Relaxed surfaces of Zr2Pb (P63/mmc)

Miller indices refer to the conventional cell with roughly a = 5.1 Å, c = 6.1 Å. A slab's termination, or an adsorbate's site, needn't be the most stable one. Unless it was free, the lattice is the bulk crystal's, which may come from another functional.

A (11-20) slab (10 Pb and 20 Zr atoms), relaxed in r2SCAN:
30
Lattice="6.023 0 0 0 8.8835 0 0 0 25.2578" pbc="T T F"
Pb 4.517 2.751 7.156
Pb 1.506 6.133 7.156
Zr 1.506 3.137 7.584
Zr 4.517 5.747 7.584
Zr 0 0 7.68
Zr 3.012 0 7.68
Zr 4.517 1.52 10.035
Zr 0 4.442 9.993
Zr 3.012 4.442 9.993
Zr 1.506 7.363 10.035
Pb 1.506 1.495 10.066
Pb 4.517 7.388 10.066
Zr 0 0 12.629
Zr 3.012 0 12.629
Zr 1.506 2.955 12.629
Pb 4.517 2.968 12.629
Pb 1.506 5.915 12.629
Zr 4.517 5.929 12.629
Pb 1.506 1.495 15.192
Zr 4.517 1.52 15.223
Zr 1.506 7.363 15.223
Pb 4.517 7.388 15.192
Zr 0 4.442 15.265
Zr 3.012 4.442 15.265
Zr 0 0 17.577
Zr 3.012 0 17.577
Zr 1.506 3.137 17.674
Zr 4.517 5.747 17.674
Pb 4.517 2.751 18.102
Pb 1.506 6.133 18.102

A (21-30) slab (28 Pb and 56 Zr atoms), relaxed in r2SCAN:
84
Lattice="6.023 0 0 0 27.1395 0 0 0 26.7517" pbc="T T F"
Pb 1.506 24.222 7.816
Zr 3.194 26.883 7.781
Zr 5.841 26.883 7.781
Pb 1.506 10.63 8.105
Pb 4.517 7.335 8.244
Pb 4.517 20.924 8.243
Zr 4.517 23.937 8.238
Zr 4.517 10.288 8.321
Zr 1.506 21.389 8.695
Zr 1.506 7.778 8.751
Pb 1.506 2.118 9.158
Zr 3.027 4.866 9.347
Zr 6.007 4.866 9.347
Pb 1.506 15.656 9.318
Zr 3.02 18.425 9.371
Zr 6.015 18.425 9.371
Zr 4.517 1.899 9.789
Zr 4.517 15.471 9.858
Zr 1.506 12.772 10.143
Pb 4.517 12.554 10.246
Zr 1.506 26.299 10.182
Pb 4.517 26.074 10.396
Zr 0.014 23.223 10.818
Zr 2.997 23.223 10.818
Zr 0 9.645 10.854
Zr 3.012 9.645 10.854
Zr 4.517 6.826 11.395
Pb 1.506 20.332 11.445
Zr 4.517 20.412 11.366
Pb 1.506 6.728 11.506
Zr 1.506 3.732 11.875
Zr 1.506 17.376 11.946
Pb 4.517 3.892 12.002
Pb 4.517 17.467 12.033
Zr 3.013 14.553 12.447
Zr 6.022 14.553 12.447
Zr 3.022 0.963 12.494
Zr 6.013 0.963 12.494
Pb 1.506 11.667 12.984
Pb 1.506 25.237 13.033
Zr 4.517 11.606 13.088
Zr 4.517 25.158 13.162
Zr 1.506 22.336 13.59
Zr 1.506 8.748 13.664
Pb 4.517 22.257 13.718
Pb 4.517 8.687 13.768
Zr 0.001 5.802 14.305
Zr 3.011 5.802 14.305
Zr 0.01 19.391 14.258
Zr 3.001 19.391 14.258
Pb 1.506 2.888 14.718
Pb 1.506 16.463 14.75
Zr 4.517 2.979 14.806
Zr 4.517 16.622 14.877
Pb 4.517 13.626 15.246
Pb 4.517 0.023 15.307
Zr 1.506 13.528 15.357
Zr 1.506 27.082 15.386
Zr 0 10.71 15.898
Zr 3.011 10.71 15.898
Zr 3.026 24.271 15.933
Zr 6.009 24.271 15.933
Pb 1.506 21.42 16.356
Pb 1.506 7.801 16.505
Zr 4.517 7.583 16.609
Zr 4.517 21.195 16.569
Zr 1.506 4.883 16.894
Zr 1.506 18.455 16.962
Zr 0.008 1.93 17.38
Zr 3.003 1.93 17.38
Pb 4.517 4.699 17.434
Zr 0.016 15.489 17.405
Zr 2.996 15.489 17.405
Pb 4.517 18.236 17.593
Zr 4.517 12.576 18
Zr 4.517 26.105 18.056
Zr 1.506 10.066 18.431
Pb 1.506 13.019 18.508
Zr 1.506 23.558 18.514
Pb 1.506 26.57 18.508
Pb 4.517 9.725 18.647
Pb 4.517 23.272 18.936
Zr 0.182 20.611 18.971
Zr 2.829 20.611 18.971

A (10-10) slab (12 Pb and 24 Zr atoms), relaxed in r2SCAN:
36
Lattice="6.023 0 0 0 10.2578 0 0 0 28.3252" pbc="T T F"
Zr 3.176 10.256 7.885
Zr 5.858 10.256 7.885
Pb 1.506 2.61 8.64
Pb 1.506 7.643 8.649
Zr 4.517 2.579 9.145
Zr 4.517 7.675 9.143
Zr 1.506 5.12 10.286
Zr 1.506 0.002 10.36
Pb 4.517 5.128 10.528
Pb 4.517 10.256 10.638
Zr 3.017 2.574 11.917
Zr 6.017 2.574 11.917
Zr 3.015 7.682 11.91
Zr 6.019 7.682 11.91
Pb 1.506 5.117 13.311
Pb 1.506 0.011 13.384
Zr 4.517 0.018 13.546
Zr 4.517 5.113 13.479
Zr 1.506 2.581 14.846
Zr 1.506 7.676 14.779
Pb 4.517 7.682 14.941
Pb 4.517 2.576 15.014
Zr 0.004 0.012 16.415
Zr 3.008 0.012 16.415
Zr 0.006 5.119 16.408
Zr 3.006 5.119 16.408
Pb 1.506 7.695 17.687
Pb 1.506 2.565 17.798
Zr 4.517 2.573 18.04
Zr 4.517 7.692 17.965
Zr 1.506 0.018 19.182
Zr 1.506 5.114 19.18
Pb 4.517 0.05 19.676
Pb 4.517 5.083 19.685
Zr 0.165 7.695 20.44
Zr 2.847 7.695 20.44

A (0001) slab (12 Pb and 24 Zr atoms), relaxed in r2SCAN:
36
Lattice="5.1289 0 0 0 8.8835 0 0 0 33.069" pbc="T T F"
Zr 0 8.867 7.826
Pb 2.564 1.499 8.684
Pb 0 5.935 8.722
Zr 0 2.988 9.154
Zr 2.564 7.373 9.22
Zr 0 0.01 10.552
Zr 2.564 4.422 10.58
Zr 2.564 1.513 11.907
Zr 0 5.901 11.908
Pb 0 2.956 12.075
Pb 2.564 7.416 12.117
Zr 2.564 4.433 13.549
Zr 0 8.882 13.514
Pb 2.564 1.482 14.986
Pb 0 5.921 14.976
Zr 0 2.952 15.061
Zr 2.564 7.414 15.088
Zr 2.564 4.443 16.497
Zr 0 8.883 16.572
Zr 2.564 1.49 18.008
Zr 0 5.911 17.981
Pb 0 2.959 18.083
Pb 2.564 7.404 18.093
Zr 0 0.009 19.52
Zr 2.564 4.443 19.555
Pb 2.564 1.486 20.994
Pb 0 5.91 20.952
Zr 0 2.929 21.162
Zr 2.564 7.425 21.161
Zr 0 0.02 22.489
Zr 2.564 4.432 22.517
Zr 0 5.952 23.849
Zr 2.564 1.454 23.915
Pb 2.564 7.39 24.347
Pb 0 2.943 24.385
Zr 2.564 4.459 25.243
